Relaxed structures from a DFT study of the asymmetric 54.0° grain boundary (-2 -11 8)/(-4 -1 2) (Σ63) in CsCl-type NiAl

They can include metastable forms and reference structures, such as a clean host or a free molecule. Learned potentials proposed many of the starting structures, and made any amorphous part.

A form of the boundary (151 Al and 151 Ni atoms), relaxed in r2SCAN:
302
Lattice="10.7152 0 0.004 5.3576 10.5221 0.0122 -1.0975 4.0886 32.063" pbc="T T T"
Ni 0 0 0
Ni 3.065 3.909 0.165
Al 4.583 5.857 0.395
Ni 6.127 7.812 0.423
Al 7.682 9.752 0.401
Ni 3.852 1.194 0.556
Al 5.354 3.142 0.786
Ni 6.888 5.083 0.877
Al 8.441 7.013 0.865
Ni 9.974 8.958 0.976
Al 6.117 0.397 1.202
Al 9.192 4.261 1.347
Ni 7.641 2.339 1.36
Ni 10.733 6.209 1.388
Al 12.239 8.174 1.618
Al 9.947 1.541 1.792
Ni 11.503 3.489 1.758
Ni 13.75 10.134 1.802
Al 13.019 5.45 2.002
Ni 1.575 0.783 2.121
Ni 3.812 7.423 2.216
Al 5.341 9.368 2.213
Al 3.08 2.754 2.351
Ni 7.692 8.608 2.54
Ni 4.596 4.711 2.623
Al 6.114 6.65 2.63
Al 9.211 10.557 2.729
Ni 5.353 1.987 2.998
Ni 8.448 5.851 3.042
Al 6.88 3.917 3.088
Al 9.975 7.792 3.182
Ni 11.467 9.754 3.414
Al 7.626 1.174 3.562
Ni 9.17 3.055 3.588
Al 10.733 5.039 3.573
Ni 12.227 6.999 3.814
Al 0.8 2.305 3.916
Al 13.735 8.971 3.984
Ni 15.233 10.918 4.071
Ni 2.317 4.278 4.187
Al 6.918 10.156 4.274
Al 3.81 6.256 4.395
Ni 5.294 8.2 4.436
Ni 3.095 1.608 4.521
Al 7.682 7.473 4.676
Al 4.593 3.551 4.791
Ni 6.088 5.489 4.873
Ni 9.225 9.448 4.884
Al 5.363 0.829 5.174
Al 8.429 4.625 5.235
Ni 6.854 2.73 5.343
Ni 9.977 6.561 5.376
Ni 10.785 3.792 5.631
Al 11.464 8.553 5.604
Ni 12.949 10.532 5.807
Ni 0.853 1.08 5.989
Al 9.161 1.988 6.013
Al 12.247 5.805 5.991
Ni 13.757 7.81 6.205
Ni 6.884 9.028 6.321
Al 4.525 9.776 6.311
Al 2.264 3.108 6.39
Ni 3.839 5.122 6.619
Ni 7.683 6.299 6.675
Al 8.484 10.99 6.689
Al 5.393 7.122 6.828
Ni 4.595 2.465 6.959
Al 9.092 8.259 6.953
Al 6.224 4.34 7.186
Ni 10.727 10.153 7.334
Al 9.972 5.079 7.42
Al 6.829 1.619 7.611
Ni 11.29 7.277 7.724
Ni 10.785 2.451 7.775
Al 12.937 9.319 8.087
Ni 1.594 4.623 8.218
Al 6.351 10.441 8.174
Al 2.99 6.717 8.365
Ni 2.474 2.029 8.512
Ni 7.156 7.974 8.501
Ni 8.497 3.261 8.729
Ni 4.527 8.772 8.739
Al 3.946 4.105 8.897
Al 7.859 5.663 8.862
Ni 8.688 10.142 8.938
Al 14.725 11.423 9.042
Ni 4.865 1.853 9.373
Al 9.495 7.896 9.403
Ni 10.205 5.612 9.699
Al 5.573 6.707 9.78
Al 10.991 10.162 9.788
Al 10.904 3.319 9.866
Ni 6.238 4.21 9.879
Ni 11.874 7.859 10.095
Ni 6.305 11.582 10.212
Al 7.127 1.974 10.352
Al 12.485 5.538 10.476
Al 7.062 9.14 10.502
Ni 13.314 10.12 10.593
Ni 2.497 3.237 10.725
Ni 7.898 6.845 10.893
Al 8.594 4.353 11.045
Al 3.413 7.858 10.957
Al 8.613 11.448 10.975
Ni 4.095 5.434 11.221
Ni 9.381 1.991 11.333
Ni 9.413 9.155 11.45
Al 4.815 3.148 11.562
Al 4.827 10.208 11.601
Al 10.211 6.802 11.769
Ni 10.93 11.371 11.928
Ni 10.897 4.447 12.037
Ni 5.633 7.847 12.052
Al 6.342 5.486 12.221
Al 0.957 2.108 12.345
Al 11.759 9.064 12.256
Ni 7.097 3.143 12.542
Ni 12.524 6.762 12.588
Ni 7.092 10.305 12.623
Al 2.527 4.399 12.891
Al 13.244 11.343 12.858
Al 7.891 7.959 13.005
Ni 3.273 2.073 13.198
Ni 8.62 5.581 13.216
Ni 3.344 9.024 13.174
Al 9.381 3.21 13.525
Al 4.078 6.671 13.489
Al 9.394 10.292 13.577
Ni 4.821 4.331 13.788
Ni 4.804 11.388 13.849
Ni 10.196 7.981 13.895
Al 5.579 2.025 14.132
Al 10.93 5.616 14.184
Al 5.601 9.07 14.179
Ni 11.71 10.235 14.446
Ni 0.966 3.289 14.473
Ni 6.352 6.694 14.461
Al 7.112 4.352 14.738
Al 12.488 7.915 14.783
Al 7.104 11.45 14.809
Ni 7.878 2.005 15.065
Ni 2.512 5.581 15.065
Ni 7.889 9.117 15.164
Al 3.271 3.24 15.4
Al 8.644 6.754 15.414
Al 14.008 10.206 15.392
Ni 9.396 4.403 15.7
Ni 4.057 7.859 15.687
Ni 9.409 11.444 15.759
Al 10.172 2.06 16.034
Al 4.805 5.523 15.986
Al 10.183 9.119 16.073
Ni 5.578 3.198 16.3
Ni 10.931 6.783 16.373
Ni 5.592 10.239 16.359
Al 6.343 7.888 16.646
Al 0.979 4.436 16.668
Al 11.716 11.401 16.66
Ni 7.099 5.525 16.896
Ni 12.475 9.061 16.995
Ni 7.109 12.636 16.994
Al 7.884 3.192 17.25
Al 2.5 6.727 17.276
Al 7.876 10.29 17.322
Ni 3.277 4.406 17.614
Ni 8.635 7.947 17.598
Ni 14.022 11.352 17.587
Al 9.387 5.572 17.88
Al 4.058 9.026 17.876
Al 9.408 12.616 17.927
Ni 10.184 3.254 18.211
Ni 4.791 6.66 18.165
Ni 10.166 10.31 18.271
Al 5.594 4.35 18.482
Al 5.607 11.432 18.534
Al 10.909 7.971 18.57
Ni 6.367 9.06 18.844
Ni 11.644 5.618 18.886
Ni 11.714 12.569 18.862
Al 7.096 6.683 19.055
Al 1.743 3.299 19.201
Al 12.461 10.243 19.168
Ni 7.896 4.337 19.436
Ni 2.463 7.88 19.471
Ni 7.891 11.499 19.517
Al 14.03 12.533 19.714
Al 3.228 5.578 19.803
Al 8.645 9.156 19.839
Ni 9.355 6.795 20.008
Ni 4.09 10.195 20.022
Ni 4.058 3.27 20.132
Al 4.777 7.84 20.29
Al 10.16 4.434 20.459
Al 10.172 11.494 20.497
Ni 5.574 5.487 20.61
Ni 5.606 12.651 20.726
Ni 10.893 9.208 20.838
Al 6.394 10.289 21.014
Al 6.375 3.194 21.084
Al 11.574 6.784 21.103
Ni 7.089 7.797 21.167
Ni 12.49 11.405 21.334
Ni 1.673 4.522 21.467
Al 7.926 5.502 21.557
Al 2.502 9.104 21.583
Al 7.86 12.667 21.707
Ni 8.682 3.06 21.848
Ni 3.114 6.783 21.965
Ni 8.749 10.431 22.181
Al 4.083 11.323 22.194
Al 3.996 4.48 22.271
Al 9.414 7.934 22.279
Ni 4.782 9.029 22.361
Al 5.492 6.746 22.656
Ni 10.123 12.789 22.687
Al 0.263 3.218 23.017
Ni 6.3 4.5 23.121
Al 7.128 8.979 23.198
Al 11.041 10.536 23.163
Ni 10.461 5.87 23.32
Ni 6.49 11.381 23.331
Ni 12.513 12.613 23.547
Ni 7.831 6.668 23.558
Al 11.997 7.924 23.695
Ni 13.394 10.019 23.841
Al 8.636 4.201 23.886
Al 2.051 5.323 23.972
Ni 3.698 7.365 24.336
Ni 4.203 12.191 24.285
Al 8.158 13.023 24.448
Al 5.016 9.563 24.64
Ni 4.26 4.489 24.726
Al 8.763 10.302 24.873
Al 5.895 6.383 25.107
Ni 10.392 12.177 25.1
Al 9.595 7.52 25.231
Al 6.503 3.651 25.371
Ni 7.304 8.343 25.384
Ni 11.148 9.52 25.44
Al 10.462 4.866 25.749
Ni 8.103 5.613 25.738
Al 12.723 11.533 25.669
Ni 1.23 6.832 25.854
Al 5.827 12.653 26.046
Al 2.74 8.837 26.068
Ni 14.134 13.562 26.07
Ni 2.038 4.11 26.252
Ni 4.202 10.849 26.428
Al 3.523 6.088 26.455
Ni 5.01 8.081 26.683
Ni 8.134 11.912 26.717
Al 6.558 10.016 26.825
Al 9.625 13.813 26.886
Ni 5.762 5.194 27.175
Ni 8.899 9.152 27.186
Al 10.395 11.09 27.268
Al 7.305 7.169 27.384
Ni 11.892 13.034 27.538
Ni 9.693 6.442 27.623
Al 11.178 8.385 27.664
Al 8.069 4.486 27.786
Ni 12.67 10.364 27.872
Ni -0.246 3.724 27.989
Al 1.253 5.67 28.076
Al 14.188 12.336 28.144
Ni 2.761 7.643 28.246
Al 4.255 9.603 28.486
Ni 5.817 11.587 28.472
Al 7.362 13.468 28.497
Ni 3.52 4.888 28.645
Al 5.013 6.85 28.877
Ni 6.539 8.791 29.018
Al 8.107 10.725 28.971
Ni 9.634 12.655 29.061
Al 5.777 4.085 29.331
Al 8.873 7.991 29.429
Ni 10.391 9.931 29.436
Ni 7.296 6.034 29.519
Al 11.908 11.888 29.708
Al 9.647 5.274 29.847
Ni 11.176 7.218 29.844
Ni 13.413 13.859 29.938
Al 1.969 9.191 30.058
Ni 1.237 4.507 30.257
Ni 3.484 11.153 30.301
Al 5.04 13.101 30.267
Al 2.749 6.468 30.441
Ni 4.254 8.432 30.671
Al 5.795 10.381 30.712
Ni 7.346 12.303 30.7
Al 8.871 14.245 30.858
Ni 5.013 5.683 31.083
Al 6.547 7.629 31.195
Ni 8.099 9.559 31.182
Al 9.634 11.5 31.273
Ni 11.135 13.448 31.503
Ni 8.86 6.83 31.637
Al 7.305 4.889 31.659
Al 10.404 8.785 31.665
Ni 11.922 10.733 31.894
Al 0.453 6.042 32.06
Al 13.437 12.688 32.063

A form of the boundary (151 Al and 151 Ni atoms), relaxed in r2SCAN:
302
Lattice="10.7152 0 0.0042 5.3576 10.5221 0.0012 -0.9251 4.6073 32.1028" pbc="T T T"
Ni 0 0 0
Al 14.524 8.571 0.015
Ni 3.063 3.903 0.155
Al 4.583 5.846 0.414
Ni 6.119 7.795 0.44
Al 7.682 9.737 0.407
Ni 3.844 1.187 0.539
Al 5.348 3.134 0.798
Ni 6.882 5.07 0.899
Al 8.439 7.004 0.871
Ni 9.977 8.953 0.981
Al 6.109 0.406 1.201
Al 9.191 4.265 1.339
Ni 7.631 2.353 1.366
Ni 10.738 6.212 1.372
Al 12.242 8.178 1.627
Ni 11.507 3.499 1.733
Al 9.942 1.556 1.771
Ni 13.747 10.152 1.795
Al 13.024 5.452 1.992
Ni 1.562 0.78 2.111
Ni 3.818 7.416 2.233
Al 5.336 9.368 2.211
Al 3.079 2.748 2.339
Ni 7.687 8.597 2.552
Ni 4.595 4.692 2.653
Al 6.112 6.628 2.657
Al 9.202 10.557 2.721
Ni 5.343 1.984 3.024
Al 6.874 3.909 3.124
Ni 8.448 5.833 3.052
Al 9.98 7.777 3.182
Ni 11.456 9.768 3.408
Al 7.613 1.184 3.554
Ni 9.159 3.056 3.58
Al 10.736 5.034 3.557
Ni 12.249 6.988 3.812
Al 0.803 2.321 3.88
Al 13.734 8.989 3.966
Ni 15.221 10.955 4.025
Ni 2.321 4.293 4.147
Al 6.906 10.167 4.266
Al 3.83 6.252 4.427
Ni 5.298 8.199 4.425
Ni 3.1 1.614 4.509
Al 7.676 7.459 4.683
Al 4.6 3.529 4.851
Ni 9.225 9.434 4.856
Ni 6.081 5.437 4.95
Al 5.37 0.828 5.238
Al 8.433 4.609 5.269
Ni 6.871 2.704 5.355
Ni 9.997 6.518 5.365
Ni 10.739 3.768 5.6
Al 11.465 8.56 5.58
Ni 12.958 10.552 5.75
Ni 0.771 1.12 5.942
Al 12.29 5.818 5.998
Al 9.078 2.025 6.227
Ni 13.759 7.88 6.182
Al 2.25 3.151 6.282
Ni 6.857 9.042 6.307
Al 4.528 9.804 6.253
Al 8.422 10.933 6.611
Ni 3.908 5.118 6.674
Ni 7.641 6.287 6.682
Al 5.398 7.127 6.856
Al 9.093 8.189 6.902
Ni 4.539 2.374 7.035
Ni 10.657 10.085 7.332
Al 6.394 4.091 7.375
Al 10.087 5.102 7.44
Ni 11.328 7.341 7.707
Ni 10.951 2.564 7.814
Ni 7.004 1.531 7.856
Al 12.955 9.513 8.041
Al 6.304 10.521 8.158
Ni 1.773 4.72 8.272
Al 3.004 6.89 8.342
Ni 7.232 8.147 8.505
Ni 4.541 8.851 8.643
Al 2.577 2.287 8.668
Ni 8.633 3.517 8.776
Al 7.974 5.881 8.868
Ni 8.675 10.466 8.987
Al 14.726 11.619 8.976
Al 4.154 4.517 9.053
Al 9.596 8.189 9.368
Ni 4.903 2.235 9.502
Ni 10.314 5.857 9.685
Al 11.048 10.497 9.717
Al 5.649 6.945 9.83
Al 10.971 3.551 9.892
Ni 6.385 4.512 10.054
Ni 11.953 8.124 10.053
Ni 6.403 11.765 10.188
Al 7.205 2.229 10.296
Al 12.578 5.787 10.496
Al 7.141 9.351 10.517
Ni 13.36 10.373 10.551
Ni 2.618 3.49 10.761
Ni 7.982 7.075 10.883
Al 3.48 8.111 10.952
Al 8.716 4.605 11.078
Al 8.711 11.681 11.101
Ni 9.457 2.196 11.29
Ni 4.182 5.717 11.343
Ni 9.508 9.403 11.434
Al 4.883 10.437 11.608
Al 4.9 3.415 11.667
Al 10.299 7.047 11.75
Ni 11.039 11.625 11.937
Ni 11.009 4.701 12.05
Ni 5.694 8.1 12.08
Al 11.842 9.314 12.23
Al 1.038 2.341 12.34
Al 6.447 5.75 12.288
Ni 7.192 3.386 12.542
Ni 12.614 7.017 12.601
Ni 7.144 10.528 12.639
Al 13.332 11.589 12.849
Al 2.609 4.651 12.947
Al 7.977 8.2 13.009
Ni 8.727 5.834 13.237
Ni 3.414 9.264 13.203
Ni 3.336 2.326 13.276
Al 9.477 3.448 13.518
Al 4.157 6.931 13.545
Al 9.475 10.53 13.589
Ni 4.903 4.594 13.858
Ni 10.29 8.218 13.879
Ni 4.883 11.629 13.857
Al 5.665 2.271 14.154
Al 11.027 5.859 14.193
Al 5.674 9.314 14.213
Ni 11.804 10.475 14.431
Ni 1.046 3.525 14.488
Ni 6.44 6.949 14.495
Al 7.209 4.601 14.758
Al 12.572 8.159 14.794
Al 7.175 11.685 14.838
Ni 7.972 2.258 15.056
Ni 2.598 5.826 15.113
Ni 7.965 9.351 15.182
Al 8.738 6.997 15.425
Al 14.092 10.457 15.409
Al 3.35 3.486 15.456
Ni 9.497 4.641 15.707
Ni 4.134 8.108 15.73
Ni 9.484 11.681 15.78
Al 4.892 5.774 16.042
Al 10.268 9.352 16.062
Al 4.901 12.824 16.053
Ni 5.676 3.445 16.324
Ni 11.027 7.019 16.374
Ni 5.663 10.486 16.396
Al 11.81 11.64 16.648
Al 1.068 4.669 16.695
Al 6.422 8.13 16.679
Ni 7.196 5.776 16.922
Ni 12.562 9.3 16.991
Ni 7.188 12.868 17.047
Al 7.985 3.442 17.266
Al 2.589 6.968 17.31
Al 7.951 10.526 17.345
Ni 8.72 8.177 17.609
Ni 14.114 11.601 17.615
Ni 3.357 4.651 17.673
Al 9.486 5.813 17.891
Al 4.134 9.267 17.91
Al 9.495 12.856 17.95
Ni 10.277 3.498 18.246
Ni 4.87 6.908 18.224
Ni 10.257 10.533 18.246
Al 5.685 4.597 18.515
Al 11.003 8.196 18.559
Al 5.683 11.678 18.586
Ni 11.824 12.801 18.828
Ni 11.746 5.862 18.9
Ni 6.433 9.293 18.867
Al 7.183 6.927 19.095
Al 12.552 10.475 19.156
Al 1.828 3.537 19.254
Ni 8.016 4.598 19.464
Ni 2.547 8.11 19.503
Ni 7.968 11.741 19.561
Al 8.713 9.377 19.815
Al 14.122 12.786 19.763
Al 3.318 5.813 19.873
Ni 9.466 7.026 20.023
Ni 4.151 10.426 20.053
Ni 4.122 3.502 20.166
Al 4.862 8.079 20.353
Al 10.26 11.712 20.437
Al 10.277 4.69 20.496
Ni 5.653 5.724 20.669
Ni 10.978 9.409 20.761
Ni 5.703 12.931 20.814
Al 6.449 3.445 21.002
Al 6.444 10.522 21.026
Al 11.68 7.016 21.152
Ni 7.178 8.052 21.22
Ni 12.542 11.636 21.342
Ni 1.8 4.754 21.553
Al 8.019 5.776 21.586
Al 2.582 9.34 21.607
Al 7.956 12.898 21.807
Ni 8.758 3.361 21.916
Ni 8.775 10.615 22.05
Ni 3.207 7.003 22.051
Al 4.189 11.575 22.211
Al 9.511 8.181 22.273
Al 4.112 4.63 22.387
Ni 4.846 9.27 22.419
Ni 10.257 12.891 22.601
Al 5.564 6.938 22.736
Al 0.434 3.508 23.128
Ni 6.485 4.661 23.116
Al 11.006 10.609 23.051
Al 7.187 9.245 23.235
Ni 6.527 11.61 23.327
Al 12.583 12.839 23.436
Ni 10.619 6.276 23.461
Ni 7.928 6.98 23.599
Al 12.156 8.237 23.761
Ni 13.387 10.407 23.831
Al 8.856 4.606 23.946
Al 2.206 5.614 24.063
Ni 8.156 13.595 24.247
Ni 4.209 12.562 24.289
Ni 3.832 7.786 24.396
Al 5.074 10.025 24.663
Al 8.766 11.035 24.728
Ni 4.503 5.041 24.771
Ni 10.621 12.753 25.068
Al 6.067 6.937 25.202
Al 9.763 7.999 25.247
Ni 7.519 8.839 25.421
Ni 11.252 10.008 25.43
Al 6.738 4.193 25.492
Ni 8.304 6.084 25.796
Al 12.911 11.975 25.822
Al 10.632 5.323 25.851
Ni 1.402 7.247 25.922
Al 6.083 13.101 25.877
Al 2.87 9.309 26.106
Ni 14.39 14.007 26.161
Ni 2.202 4.575 26.354
Al 3.695 6.566 26.523
Ni 4.421 11.359 26.504
Ni 5.164 8.609 26.738
Ni 8.289 12.422 26.748
Al 6.727 10.517 26.835
Al 9.79 14.298 26.865
Ni 5.935 5.692 27.247
Ni 9.08 9.69 27.153
Al 10.56 11.597 27.253
Al 7.484 7.668 27.421
Ni 12.06 13.512 27.595
Ni 9.862 6.927 27.679
Al 11.33 8.875 27.677
Al 8.255 4.96 27.838
Ni 12.84 10.834 27.957
Ni -0.061 4.171 28.078
Al 1.426 6.138 28.138
Al 14.357 12.806 28.223
Ni 2.912 8.138 28.292
Al 4.424 10.092 28.546
Ni 6.001 12.071 28.524
Al 7.547 13.942 28.55
Ni 3.704 5.359 28.696
Al 5.18 7.35 28.922
Al 8.286 11.218 28.98
Ni 6.712 9.293 29.051
Ni 9.818 13.143 29.079
Al 5.959 4.569 29.383
Al 9.048 8.498 29.447
Ni 10.565 10.435 29.45
Ni 7.473 6.529 29.551
Al 12.081 12.379 29.765
Al 9.825 5.758 29.892
Ni 11.342 7.711 29.871
Ni 13.598 14.347 29.992
Al 2.136 9.675 30.112
Ni 1.414 4.975 30.308
Al 5.218 13.57 30.333
Ni 3.654 11.628 30.371
Al 2.918 6.948 30.477
Ni 4.422 8.914 30.731
Ni 7.529 12.774 30.738
Al 5.969 10.861 30.765
Al 9.051 14.721 30.903
Ni 5.184 6.173 31.123
Al 6.721 8.123 31.233
Ni 8.278 10.056 31.204
Al 9.812 11.992 31.306
Ni 11.316 13.94 31.565
Al 7.479 5.389 31.697
Ni 9.041 7.332 31.664
Al 10.578 9.281 31.689
Ni 12.097 11.224 31.949
Al 0.636 6.556 32.089
